Relaxed structures from a DFT study of N on O's site next to N on O's site in InGaZnO4 (P2/m)

They can include metastable forms and reference structures, such as a clean host or a free molecule. Learned potentials proposed many of the starting structures, and made any amorphous part.

A periodic cell (Ga24In24N2O94Zn24, charge +2, net moment 2 μB), relaxed in HSE06:
168
Lattice="-9.4983 3.2922 -8.6329 -2.0037 -9.8765 8.6329 -7.7547 6.5843 8.6329" pbc="T T T"
O -11.438 4.924 -5.436
O -8.603 3.273 -5.314
In -7.623 1.651 -4.304
In -10.492 3.29 -4.307
In -10.491 0.014 -4.196
O -6.66 0.008 -3.302
O -12.386 3.278 -3.298
O -9.537 -1.645 -3.142
O -9.538 1.665 -3.15
Zn -12.453 0.01 -1.27
Zn -6.689 0.018 -1.316
Ga -3.8 1.646 -1.251
Zn -12.435 3.293 -1.315
Zn -6.691 3.296 -1.344
Ga -9.553 4.937 -1.26
Zn -12.442 6.582 -1.319
Ga -15.258 8.26 -1.277
Ga -9.537 -1.65 -1.197
Ga -9.548 1.658 -1.215
O -4.713 0 -1.061
O -10.457 -3.3 -1.049
O -10.452 0.011 -1.012
O -10.455 3.301 -0.994
O -7.686 -1.628 -0.902
O -13.474 1.667 -0.903
O -7.707 1.666 -0.877
O -13.465 4.931 -0.934
O -9.533 -4.956 0.911
O -9.528 -1.673 0.917
O -3.788 -1.649 0.935
O -3.783 1.622 0.922
O -15.304 4.948 0.924
O -15.286 8.237 0.927
O -12.544 -3.294 1.031
O -6.751 -3.305 1.029
O -12.564 0.001 1.024
O -9.548 1.643 0.999
O -9.556 4.952 1.022
O -12.56 6.592 1.019
O -6.793 0.019 1.097
O -1.03 0 1.077
O -12.534 3.301 1.079
O -6.79 3.299 1.144
Ga -7.684 -4.939 1.227
Ga -13.461 -1.65 1.231
Ga -7.677 -1.657 1.236
Ga -13.477 1.656 1.226
Ga -7.704 1.656 1.247
Ga -13.454 4.944 1.24
Zn -10.555 -6.587 1.334
Zn -10.562 -3.313 1.31
Zn -4.779 -3.309 1.318
Ga -1.977 -1.598 1.326
Zn -10.578 -0.031 1.264
Zn -4.814 -0.002 1.338
Zn -10.564 3.298 1.328
Zn -16.239 6.597 1.412
O -7.7 -4.944 3.173
O -13.463 -1.672 3.175
O -7.688 -1.678 3.17
O -1.943 -1.672 3.23
O -13.486 1.647 3.159
O -13.453 4.95 3.193
O -13.463 8.244 3.184
O -10.619 -3.338 3.294
O -4.823 -3.315 3.309
O -10.655 -0.098 3.252
O -4.853 -0.008 3.331
O -7.736 1.689 3.263
O -16.392 3.306 3.314
O -4.762 3.272 3.263
O -7.763 4.84 3.299
O -10.655 6.677 3.26
O -10.526 3.288 3.381
O -16.382 6.584 3.353
In -9.696 1.5 4.182
In -6.621 3.264 4.189
In -9.721 5.054 4.191
In -6.749 -6.575 4.289
In -9.623 -4.962 4.299
In -12.506 -3.307 4.319
In -6.749 -3.306 4.298
In -15.366 -1.651 4.305
In -9.639 -1.72 4.28
In -3.884 -1.656 4.34
In -12.553 -0.037 4.274
In -6.754 -0.034 4.322
In -15.393 1.644 4.296
In -3.843 1.624 4.321
In -12.527 3.287 4.293
In -15.385 4.935 4.333
In -12.533 6.616 4.317
In -3.897 -4.927 4.411
O -8.644 -6.588 5.321
O -2.909 -6.592 5.349
O -14.403 -3.301 5.329
O -8.653 -3.335 5.312
O -8.665 -0.113 5.257
O -14.431 -0.008 5.306
O -14.42 3.291 5.312
O -5.802 -8.209 5.432
O -2.908 -3.278 5.376
O -11.562 -1.666 5.44
O -5.804 -1.67 5.448
O -17.307 1.622 5.449
O -11.681 1.6 5.351
O -5.822 1.666 5.415
O -11.536 4.954 5.405
O -11.548 -4.948 5.452
O -5.828 -4.942 5.458
N -9.195 2.476 6.118
N -9.623 1.782 7.105
Zn -2.943 -6.578 7.342
Zn -8.703 -3.315 7.285
Zn -8.66 -0.062 7.255
Zn -14.436 0.014 7.289
Ga -11.617 1.666 7.293
Zn -14.451 3.305 7.301
Zn -8.684 6.644 7.271
Ga -5.822 -4.934 7.406
Ga -5.815 -1.651 7.397
Ga -11.546 -1.644 7.376
Ga -17.297 1.642 7.403
Ga -5.797 1.646 7.369
Ga -11.549 4.957 7.362
O -12.462 3.316 7.545
O -6.73 -6.591 7.618
O -12.454 -3.297 7.616
O -6.741 -3.29 7.605
O -18.218 -0.009 7.556
O -12.455 0.014 7.579
O -6.714 0.011 7.555
O -6.646 3.325 7.559
O -3.964 -8.224 7.704
O -3.977 -4.939 7.695
O -9.696 -1.659 7.715
O -15.444 -1.627 7.686
O -15.453 1.652 7.699
Zn -8.524 3.559 7.686
O -9.717 5.031 7.704
O -9.724 -4.952 7.754
O -11.406 1.672 9.428
O -5.802 -4.925 9.549
O -11.542 -1.609 9.542
O -5.833 -1.628 9.551
O -8.831 0.078 9.591
O -14.516 0.006 9.668
O -8.802 3.286 9.666
O -8.83 -3.302 9.757
Ga -3.95 -8.231 9.881
Zn -6.79 -6.593 9.898
Ga -9.724 -4.949 9.875
Zn -12.582 -3.251 9.893
Ga -15.444 -1.628 9.871
Ga -9.709 -1.626 9.871
Zn -12.533 0.047 9.924
Zn -6.833 -3.289 9.95
Zn -6.832 0.018 9.963
Ga -9.684 1.658 10.099
O -9.7 -1.611 11.82
O -6.878 -3.308 11.941
O -12.586 0.06 11.92
O -9.697 1.663 11.936
In -8.765 -3.293 12.941
In -11.64 -1.598 12.922
In -8.747 -0.011 13.038
O -10.687 -3.308 13.909
O -7.833 -4.979 14.035

A periodic cell (Ga24In24N2O94Zn24, charge +1, net moment 1 μB), relaxed in HSE06:
168
Lattice="-9.4983 3.2922 -8.6329 -2.0037 -9.8765 8.6329 -7.7547 6.5843 8.6329" pbc="T T T"
O -11.427 4.893 -5.432
O -8.605 3.3 -5.269
In -7.618 1.657 -4.293
In -10.464 3.33 -4.151
In -10.471 -0.033 -4.139
O -6.627 -0.015 -3.355
O -12.42 3.316 -3.271
O -9.539 -1.697 -3.157
O -9.506 1.651 -3.111
Zn -6.779 0.022 -1.375
Zn -12.438 6.592 -1.359
Zn -12.458 -0.028 -1.276
Ga -3.816 1.618 -1.257
Zn -12.455 3.298 -1.289
Zn -6.678 3.303 -1.311
Ga -9.574 -1.668 -1.2
Ga -9.548 1.646 -1.175
Ga -9.538 4.961 -1.203
Ga -15.311 8.224 -1.242
O -10.468 -0.01 -1.065
O -10.485 -3.314 -1.017
O -4.828 -0.008 -1.041
O -10.462 3.308 -1.031
O -7.723 -1.643 -0.931
O -13.479 1.64 -0.935
O -7.698 1.663 -0.897
O -13.474 4.96 -0.921
N -3.187 -1.647 0.62
O -9.513 -4.928 0.941
O -9.544 -1.647 0.928
O -9.531 1.624 0.922
O -3.78 1.607 0.921
O -15.307 4.921 0.898
O -9.526 4.943 0.936
O -15.282 8.227 0.931
O -12.54 -0.021 1.015
O -12.543 3.275 1.031
O -6.778 3.294 1.048
O -12.547 -3.322 1.056
O -6.758 -3.269 1.052
O -6.766 -0.007 1.081
O -0.919 -0.014 1.054
O -12.538 6.594 1.066
Ga -7.668 -4.916 1.239
Zn -4.74 -3.196 1.214
Ga -13.461 -1.67 1.238
Ga -7.694 -1.641 1.242
Zn -4.747 -0.078 1.218
Ga -13.467 1.623 1.203
Ga -13.457 4.938 1.175
Zn -10.566 -3.299 1.331
Ga -7.677 1.645 1.259
Zn -10.55 3.285 1.289
Zn -10.467 -6.563 1.382
Zn -10.568 -0.008 1.359
Zn -16.226 6.561 1.376
Ga -1.628 -1.65 1.629
O -13.477 1.602 3.149
O -13.5 4.932 3.112
O -7.68 -4.93 3.185
O -4.793 -3.223 3.232
O -13.449 -1.65 3.184
O -7.709 -1.638 3.187
O -4.798 -0.065 3.237
O -7.71 1.672 3.212
O -7.693 4.932 3.202
O -13.466 8.281 3.157
O -10.597 -3.288 3.319
O -10.61 0.011 3.334
O -16.377 3.282 3.302
O -10.585 3.267 3.272
O -4.866 3.274 3.315
O -10.578 6.609 3.269
O -1.859 -1.646 3.421
O -16.378 6.598 3.355
In -12.535 6.617 4.138
In -12.542 3.253 4.152
In -9.624 4.937 4.228
In -6.739 -6.572 4.325
In -9.603 -4.921 4.329
In -3.871 -4.926 4.277
In -12.5 -3.287 4.302
In -6.73 -3.279 4.265
In -15.384 -1.656 4.297
In -9.625 -1.637 4.336
In -12.509 -0.006 4.332
In -6.741 0 4.266
In -15.406 1.628 4.305
In -3.874 1.63 4.273
In -15.387 4.926 4.293
In -3.883 -1.646 4.405
In -9.633 1.661 4.36
In -6.765 3.291 4.367
O -11.648 4.938 5.212
O -8.632 -6.575 5.332
O -2.91 -6.585 5.321
O -14.399 -3.304 5.299
O -8.626 -3.281 5.312
O -14.412 -0.005 5.314
O -8.641 0.018 5.318
O -14.401 3.284 5.269
O -5.822 -8.269 5.43
O -5.784 -4.912 5.414
O -2.929 -3.318 5.364
O -11.56 -1.643 5.449
O -5.814 -1.641 5.431
O -17.329 1.637 5.449
O -5.797 1.619 5.422
O -11.579 1.691 5.432
O -8.709 3.356 5.397
O -11.532 -4.895 5.484
Ga -11.879 4.941 7.004
Zn -2.961 -6.621 7.309
Zn -8.689 -3.279 7.3
Zn -14.443 0.006 7.302
Zn -8.706 0.023 7.306
Zn -14.543 3.27 7.251
Ga -5.804 -4.945 7.371
Ga -5.828 -1.652 7.387
Ga -11.548 -1.623 7.396
Ga -17.341 1.623 7.394
Ga -5.83 1.646 7.374
Ga -11.574 1.681 7.376
Zn -8.76 3.369 7.416
Zn -8.767 6.488 7.42
O -6.698 -6.598 7.574
O -12.469 -3.272 7.618
O -6.713 -3.307 7.583
O -18.25 -0.024 7.581
O -12.462 0.029 7.577
O -6.729 -0.003 7.585
O -12.588 3.305 7.58
O -6.741 3.299 7.552
O -3.976 -8.281 7.714
O -3.973 -4.976 7.719
O -9.696 -4.928 7.717
O -15.465 -1.647 7.705
O -9.704 -1.633 7.691
O -15.496 1.635 7.692
O -9.728 1.683 7.712
N -10.321 4.938 8.013
O -5.814 -1.657 9.55
O -11.538 -1.609 9.547
O -5.806 -4.952 9.575
O -14.524 0.021 9.65
O -11.535 1.697 9.552
O -8.798 -3.279 9.683
O -8.813 0.012 9.693
O -8.679 3.299 9.675
Ga -15.435 -1.625 9.834
Ga -3.937 -8.265 9.89
Ga -9.682 -4.934 9.879
Zn -12.552 -3.265 9.909
Ga -9.707 -1.641 9.895
Zn -6.829 -0.011 9.944
Ga -9.691 1.673 9.89
Zn -6.804 -6.609 9.96
Zn -6.822 -3.306 9.966
Zn -12.55 0.036 9.957
O -9.689 1.684 11.836
O -9.727 -1.673 11.852
O -12.601 0 11.945
O -6.884 -3.304 11.954
In -8.772 -0.013 12.941
In -8.781 -3.306 13.001
In -11.64 -1.659 12.989
O -10.717 -3.362 14.034
O -7.801 -4.947 14.079

A periodic cell (Ga24In24N2O94Zn24, charge -1, net moment 1 μB), relaxed in HSE06:
168
Lattice="-9.4983 3.2922 -8.6329 -2.0037 -9.8765 8.6329 -7.7547 6.5843 8.6329" pbc="T T T"
O -11.454 4.94 -5.469
O -8.593 3.285 -5.342
In -10.5 3.294 -4.357
In -10.5 -0.002 -4.328
In -7.622 1.646 -4.321
O -6.637 -0.002 -3.324
O -12.398 3.296 -3.33
O -9.549 -1.646 -3.186
O -9.549 1.636 -3.222
Zn -12.441 0.02 -1.317
Zn -6.68 -0.008 -1.341
Ga -9.54 1.635 -1.264
Ga -3.804 1.647 -1.279
Zn -12.43 3.316 -1.314
Zn -6.716 3.302 -1.31
Ga -9.575 5.014 -1.277
Zn -12.368 6.574 -1.329
Ga -9.548 -1.653 -1.242
Ga -15.297 8.221 -1.234
N -10.461 3.301 -1.116
O -10.463 -3.298 -1.045
O -10.454 -0.012 -1.043
O -4.708 0.001 -1.042
O -7.704 -1.651 -0.929
O -7.7 1.621 -0.929
O -13.474 1.661 -0.93
O -13.475 4.948 -0.921
O -9.54 -4.941 0.92
O -9.539 -1.648 0.927
O -3.797 -1.643 0.928
O -3.798 1.65 0.923
O -9.551 1.657 0.935
O -15.309 4.927 0.94
O -15.308 8.23 0.926
O -12.546 -3.289 1.024
O -6.788 -3.295 1.041
O -12.544 0.007 1.033
O -1.045 0.001 1.041
O -6.781 3.281 1.033
O -6.794 -0.001 1.053
O -12.546 3.29 1.073
O -9.527 4.846 1.073
Ga -7.697 -4.946 1.248
Ga -13.455 -1.643 1.228
Ga -7.697 -1.647 1.242
Ga -1.954 -1.645 1.23
Ga -7.705 1.648 1.241
Ga -13.459 1.65 1.249
O -12.606 6.578 1.161
Zn -10.57 -6.587 1.308
Zn -10.566 -3.294 1.306
Zn -4.807 -3.284 1.335
Zn -10.559 0.004 1.31
Zn -4.813 0.005 1.312
Ga -13.467 4.937 1.254
Zn -16.314 6.579 1.322
Zn -10.582 3.274 1.399
O -7.705 -4.929 3.194
O -13.456 -1.642 3.168
O -7.699 -1.647 3.188
O -1.956 -1.649 3.179
O -13.456 1.642 3.199
O -7.706 1.647 3.191
O -13.47 4.903 3.214
O -7.66 4.938 3.207
O -13.471 8.261 3.204
O -10.6 -3.289 3.286
O -4.857 -3.285 3.322
O -10.595 0.015 3.295
O -4.858 0 3.305
O -16.349 3.284 3.332
O -4.861 3.294 3.302
O -16.353 6.574 3.309
O -10.609 6.571 3.264
O -10.624 3.265 3.359
In -6.761 -6.58 4.341
In -9.631 -4.936 4.304
In -3.88 -4.933 4.334
In -12.507 -3.292 4.298
In -6.76 -3.288 4.329
In -15.377 -1.651 4.318
In -9.628 -1.643 4.293
In -3.878 -1.641 4.318
In -12.502 0.002 4.297
In -6.754 0.004 4.313
In -15.375 1.637 4.335
In -9.627 1.642 4.341
In -3.879 1.648 4.302
In -6.751 3.293 4.321
In -15.375 4.933 4.325
In -9.625 4.948 4.264
In -12.498 6.583 4.255
In -12.512 3.288 4.356
O -8.667 -6.575 5.331
O -2.91 -6.596 5.311
O -14.413 -3.297 5.286
O -8.665 -3.283 5.324
O -2.898 -3.286 5.325
O -14.391 -0.012 5.331
O -8.652 -0.007 5.323
O -14.411 3.281 5.345
O -8.654 3.304 5.317
O -5.799 -8.239 5.419
O -11.549 -4.94 5.379
O -11.545 -1.63 5.384
O -5.807 -1.641 5.439
O -5.807 1.645 5.437
O -11.552 4.949 5.434
O -5.814 -4.922 5.455
O -17.288 1.64 5.466
O -11.56 1.629 5.456
Zn -2.952 -6.586 7.293
Zn -8.727 -3.275 7.325
Ga -11.586 -1.684 7.329
Zn -14.428 -0.032 7.326
Zn -8.704 -0.006 7.319
Zn -14.441 3.278 7.33
Zn -8.697 3.296 7.302
Zn -8.702 6.587 7.276
Ga -5.817 -4.929 7.397
Ga -5.813 -1.64 7.387
Ga -17.298 1.636 7.403
Ga -11.553 1.636 7.403
Ga -5.805 1.645 7.388
Ga -11.554 4.941 7.369
O -6.718 -6.586 7.571
O -6.73 -3.28 7.588
O -18.225 -0.007 7.586
O -12.447 -0.008 7.615
O -6.721 0.001 7.581
O -12.458 3.294 7.579
O -6.722 3.286 7.59
O -3.969 -8.233 7.702
O -9.721 -4.926 7.723
O -3.966 -4.93 7.695
N -12.48 -3.265 7.719
O -15.467 -1.666 7.716
O -9.744 -1.623 7.728
O -15.454 1.628 7.714
O -9.709 1.651 7.701
O -9.715 4.943 7.705
O -5.802 -4.935 9.547
O -5.801 -1.647 9.572
O -11.542 1.667 9.565
O -8.794 -3.289 9.685
O -14.549 -0.005 9.683
O -8.779 0.014 9.686
O -8.797 3.294 9.68
Zn -12.552 -3.29 9.797
O -11.511 -1.586 9.802
Ga -3.961 -8.229 9.854
Ga -9.704 -4.948 9.878
Ga -15.466 -1.652 9.879
Ga -9.694 -1.634 9.898
Ga -9.702 1.647 9.885
Zn -6.815 -6.587 9.95
Zn -6.824 -3.29 9.965
Zn -12.565 0.013 9.961
Zn -6.815 -0.003 9.978
O -9.705 1.646 11.832
O -9.633 -1.644 11.861
O -6.844 -3.297 11.954
O -12.633 0.043 11.965
In -11.627 -1.649 12.846
In -8.745 -3.296 12.972
In -8.749 -0.003 12.973
O -10.67 -3.284 13.93
O -7.799 -4.943 14.087

A periodic cell (Ga24In24N2O94Zn24, charge -2), relaxed in HSE06:
168
Lattice="-9.4983 3.2922 -8.6329 -2.0037 -9.8765 8.6329 -7.7547 6.5843 8.6329" pbc="T T T"
O -11.451 4.938 -5.473
O -8.593 3.282 -5.345
In -10.501 0.003 -4.319
In -7.632 1.651 -4.296
In -10.505 3.283 -4.346
O -6.648 0.009 -3.304
O -12.403 3.29 -3.335
O -9.556 -1.647 -3.182
O -9.553 1.643 -3.22
Ga -9.641 4.941 -1.362
Zn -12.436 0.031 -1.307
Zn -6.691 0.002 -1.318
Ga -3.808 1.648 -1.26
Zn -12.369 3.316 -1.303
Zn -6.74 3.309 -1.281
Zn -12.36 6.56 -1.303
Ga -9.551 -1.633 -1.233
Ga -9.58 1.709 -1.244
Ga -15.295 8.218 -1.22
O -4.698 -0.014 -1.063
O -10.464 -3.292 -1.039
O -10.453 0.009 -1.042
O -7.705 -1.657 -0.935
O -7.72 1.627 -0.928
O -13.475 1.665 -0.934
N -10.464 3.321 -0.89
O -13.479 4.943 -0.921
O -9.542 -4.949 0.921
O -9.534 -1.659 0.919
O -3.794 -1.646 0.949
O -3.794 1.645 0.905
O -15.335 4.944 0.924
O -15.315 8.228 0.916
O -12.55 -3.292 1.022
O -6.785 -3.298 1.041
O -12.55 0.006 1.033
O -6.767 -0.021 1.037
O -1.049 -0.007 1.044
O -6.767 3.274 1.024
O -9.496 1.572 1.057
O -12.623 3.296 1.133
Ga -7.695 -4.946 1.242
Ga -7.695 -1.65 1.246
Ga -13.456 -1.64 1.234
Ga -1.96 -1.649 1.224
Zn -10.545 3.3 1.163
O -12.619 6.577 1.157
Zn -10.581 -6.592 1.305
Zn -10.565 -3.294 1.302
Zn -4.802 -3.28 1.327
Zn -10.563 -0.009 1.326
Zn -4.797 -0.009 1.317
Ga -7.681 1.629 1.255
Ga -13.468 1.653 1.257
Ga -13.489 4.939 1.257
Zn -16.334 6.586 1.33
O -9.473 4.939 1.544
O -7.703 -4.928 3.19
O -7.704 -1.653 3.192
O -1.956 -1.653 3.183
O -13.454 -1.644 3.174
O -13.474 1.61 3.21
O -7.645 1.641 3.204
O -13.503 4.933 3.219
O -7.482 4.941 3.218
O -13.49 8.274 3.214
O -10.594 -3.284 3.28
O -4.863 -3.288 3.321
O -10.615 -0.03 3.314
O -4.856 0.001 3.308
O -10.665 3.21 3.255
O -16.349 3.287 3.331
O -4.828 3.282 3.314
O -16.355 6.577 3.317
O -10.664 6.669 3.264
In -9.592 4.939 3.951
In -6.766 -6.58 4.349
In -9.627 -4.937 4.282
In -3.881 -4.931 4.332
In -12.506 -3.288 4.285
In -6.762 -3.288 4.336
In -15.367 -1.654 4.332
In -9.633 -1.648 4.328
In -3.879 -1.642 4.316
In -12.5 -0.004 4.333
In -6.75 0.003 4.323
In -15.366 1.64 4.341
In -3.87 1.642 4.322
In -9.628 1.65 4.252
In -12.502 3.289 4.291
In -15.379 4.938 4.338
In -12.51 6.587 4.284
In -6.724 3.289 4.352
O -8.681 3.334 5.226
O -2.906 -6.593 5.319
O -11.543 -4.939 5.345
O -14.395 -3.3 5.304
O -8.669 -3.299 5.338
O -2.903 -3.29 5.328
O -14.393 -0.016 5.349
O -8.657 0.014 5.308
O -14.398 3.281 5.336
O -5.811 -8.219 5.441
O -8.675 -6.556 5.35
O -11.555 -1.656 5.415
O -5.812 -1.644 5.44
O -11.552 1.636 5.44
O -11.548 4.938 5.373
O -5.814 -4.924 5.453
O -5.796 1.64 5.452
O -17.289 1.651 5.469
Zn -8.716 3.311 7.202
Zn -8.717 6.563 7.208
Zn -2.953 -6.585 7.303
Zn -8.744 -3.295 7.348
Zn -14.425 -0.036 7.338
Zn -8.708 0.008 7.301
Zn -14.434 3.281 7.318
Ga -11.546 4.935 7.285
Ga -5.819 -4.929 7.398
Ga -11.583 -1.707 7.383
Ga -5.812 -1.642 7.394
Ga -17.304 1.639 7.406
Ga -11.549 1.638 7.375
Ga -5.808 1.646 7.402
O -6.725 -6.579 7.579
O -6.733 -3.287 7.578
O -18.239 -0.003 7.572
O -12.444 -0.007 7.601
O -6.728 -0.002 7.578
O -12.45 3.299 7.573
O -6.746 3.29 7.562
O -3.96 -8.248 7.686
O -3.968 -4.93 7.696
O -15.461 -1.668 7.734
O -9.727 -1.618 7.707
O -15.456 1.63 7.716
O -9.705 1.671 7.692
O -9.724 4.936 7.698
O -9.79 -4.93 7.795
N -12.463 -3.315 7.752
O -5.802 -4.934 9.556
O -5.813 -1.65 9.567
O -11.542 1.668 9.563
O -8.772 -3.266 9.666
O -11.501 -1.569 9.72
O -14.547 -0.005 9.689
O -8.78 0.026 9.683
O -8.801 3.3 9.693
Zn -12.547 -3.295 9.802
Ga -3.956 -8.239 9.853
Ga -9.673 -4.934 9.883
Ga -15.47 -1.654 9.889
Ga -9.686 -1.623 9.899
Ga -9.703 1.659 9.875
Zn -6.811 -6.589 9.966
Zn -6.817 -3.289 9.984
Zn -12.56 0.018 9.971
Zn -6.816 0 9.974
O -9.709 1.648 11.832
O -9.643 -1.638 11.854
O -6.826 -3.289 11.968
O -12.63 0.043 11.968
In -11.633 -1.646 12.89
In -8.727 -3.291 12.994
In -8.751 0.002 12.962
O -10.684 -3.329 13.867
O -7.764 -4.94 14.114

A periodic cell (Ga24In24N2O94Zn24, charge +2, net moment 2 μB), relaxed in DD-r2SCAN (24.7% exact exchange):
168
Lattice="-9.4467 3.2725 -8.5453 -1.9887 -9.8174 8.5453 -7.7065 6.545 8.5453" pbc="T T T"
O -11.376 4.895 -5.393
O -8.557 3.252 -5.275
In -7.581 1.641 -4.271
In -10.435 3.271 -4.272
In -10.433 0.015 -4.163
O -6.624 0.008 -3.275
O -12.318 3.258 -3.27
O -9.483 -1.635 -3.118
O -9.485 1.656 -3.125
Zn -12.383 0.01 -1.259
Zn -6.651 0.02 -1.304
Zn -12.363 3.272 -1.302
Zn -6.653 3.277 -1.329
Zn -12.368 6.543 -1.306
Ga -15.169 8.212 -1.264
Ga -9.484 -1.642 -1.191
Ga -9.496 1.648 -1.208
Ga -3.782 1.638 -1.243
Ga -9.501 4.908 -1.244
O -4.688 0.002 -1.056
O -10.397 -3.281 -1.048
O -10.393 0.01 -1.009
O -10.396 3.28 -0.987
O -7.643 -1.619 -0.905
O -13.401 1.657 -0.906
O -7.668 1.656 -0.877
O -13.388 4.9 -0.934
O -9.475 -4.925 0.892
O -9.471 -1.666 0.899
O -3.766 -1.639 0.915
O -3.761 1.613 0.906
O -15.215 4.918 0.905
O -15.193 8.189 0.906
O -12.472 -3.273 1.007
O -6.711 -3.285 1.006
O -12.495 0 1
O -9.493 1.63 0.988
O -9.5 4.924 0.998
O -12.487 6.553 0.996
O -6.755 0.019 1.071
O -1.025 0.002 1.051
O -12.464 3.28 1.055
O -6.752 3.28 1.116
Ga -7.638 -4.909 1.199
Ga -13.384 -1.641 1.206
Ga -7.63 -1.648 1.207
Zn -10.521 -0.035 1.231
Ga -13.4 1.645 1.199
Ga -7.658 1.646 1.222
Ga -13.375 4.914 1.212
Zn -10.495 -6.546 1.301
Zn -10.504 -3.294 1.281
Zn -4.751 -3.291 1.284
Ga -1.964 -1.587 1.295
Zn -4.789 -0.001 1.306
Zn -10.506 3.279 1.296
Zn -16.146 6.559 1.377
O -7.655 -4.915 3.127
O -13.387 -1.665 3.132
O -7.643 -1.668 3.126
O -13.407 1.635 3.116
O -13.376 4.921 3.147
O -13.383 8.195 3.137
O -10.559 -3.322 3.249
O -1.931 -1.662 3.184
O -10.599 -0.108 3.201
O -7.688 1.677 3.216
O -4.741 3.252 3.222
O -10.591 6.634 3.216
O -4.793 -3.298 3.26
O -4.826 -0.008 3.284
O -16.298 3.286 3.266
O -10.468 3.27 3.328
O -7.718 4.81 3.253
O -16.288 6.545 3.305
In -9.644 1.487 4.11
In -6.59 3.243 4.149
In -9.663 5.018 4.145
In -6.708 -6.536 4.234
In -9.567 -4.934 4.247
In -6.71 -3.288 4.242
In -9.583 -1.712 4.227
In -12.48 -0.04 4.222
In -15.304 1.633 4.242
In -12.454 3.268 4.237
In -12.434 -3.29 4.267
In -15.279 -1.643 4.254
In -3.861 -1.647 4.285
In -6.716 -0.035 4.269
In -3.823 1.614 4.269
In -15.295 4.906 4.277
In -12.459 6.576 4.264
In -3.873 -4.897 4.362
O -8.619 -0.108 5.195
O -14.347 -0.008 5.247
O -14.335 3.27 5.25
O -2.892 -6.555 5.29
O -8.592 -6.55 5.262
O -14.32 -3.282 5.271
O -8.602 -3.315 5.252
O -2.891 -3.257 5.316
O -11.605 1.589 5.286
O -11.47 4.924 5.345
O -5.767 -8.159 5.369
O -11.481 -4.92 5.392
O -5.795 -4.912 5.395
O -11.494 -1.657 5.378
O -5.772 -1.661 5.385
O -17.205 1.611 5.387
O -5.789 1.653 5.357
N -9.126 2.486 6.016
N -9.55 1.801 7.01
Zn -8.651 -3.294 7.211
Zn -14.341 0.017 7.215
Zn -8.61 -0.049 7.177
Ga -11.536 1.662 7.21
Zn -14.362 3.285 7.223
Zn -8.63 6.609 7.197
Zn -2.923 -6.538 7.267
Ga -5.791 -4.906 7.326
Ga -11.478 -1.632 7.298
Ga -5.784 -1.642 7.317
Ga -17.196 1.632 7.323
Ga -5.762 1.634 7.294
Ga -11.484 4.929 7.286
O -6.69 -6.552 7.533
O -12.379 -3.275 7.532
O -6.702 -3.27 7.523
O -18.111 -0.009 7.476
O -12.372 0.02 7.492
O -6.674 0.01 7.472
O -12.386 3.297 7.461
O -6.601 3.305 7.478
O -3.943 -8.173 7.617
O -3.956 -4.909 7.603
O -15.349 -1.615 7.598
O -9.638 -1.644 7.626
O -15.362 1.643 7.609
Zn -8.465 3.548 7.596
O -9.661 5.003 7.616
O -9.666 -4.921 7.665
O -11.325 1.666 9.311
O -5.766 -4.897 9.445
O -11.47 -1.597 9.437
O -5.796 -1.619 9.447
O -8.777 0.084 9.473
O -8.778 -3.281 9.645
O -14.425 0.008 9.555
O -8.745 3.27 9.56
Ga -3.924 -8.18 9.766
Zn -6.752 -6.554 9.787
Ga -9.663 -4.919 9.766
Zn -6.793 -3.27 9.832
Zn -12.507 -3.23 9.779
Ga -15.345 -1.617 9.754
Ga -9.646 -1.613 9.753
Zn -6.792 0.017 9.841
Zn -12.453 0.053 9.804
Ga -9.618 1.654 9.982
O -9.638 -1.598 11.686
O -6.835 -3.29 11.807
O -12.507 0.063 11.784
O -9.637 1.653 11.805
In -8.711 -3.273 12.799
In -11.568 -1.59 12.779
In -8.692 -0.01 12.899
O -10.62 -3.288 13.763
O -7.785 -4.948 13.889
